Relaxed crystal structures

Ca2MnOsO6 (P21/c), relaxed in r2SCAN+U:
{"group": "P2_1/n", "cell": {"a": 5.283, "b": 5.428, "c": 7.959, "beta": 90.72}, "sites": [["Ca", "4e", 0.9834, 0.0515, 0.2527], ["Mn", "2b", 0.5, 0, 0], ["Os", "2c", 0, 0.5, 0], ["O", "4e", 0.0912, 0.4738, 0.2367], ["O", "4e", 0.7015, 0.2942, 0.0454], ["O", "4e", 0.2024, 0.2047, 0.95]]}

Mn2FeO3F (R-3m), relaxed in r2SCAN+U:
{"group": "R-3m", "cell": {"a": 6.099, "c": 15.341}, "sites": [["Fe", "6c", 0, 0, 0.1083], ["Mn", "3b", 0, 0, 0.5], ["Mn", "9e", 0.5, 0, 0], ["F", "6c", 0, 0, 0.2403], ["O", "18h", 0.1726, 0.8274, 0.0786]]}
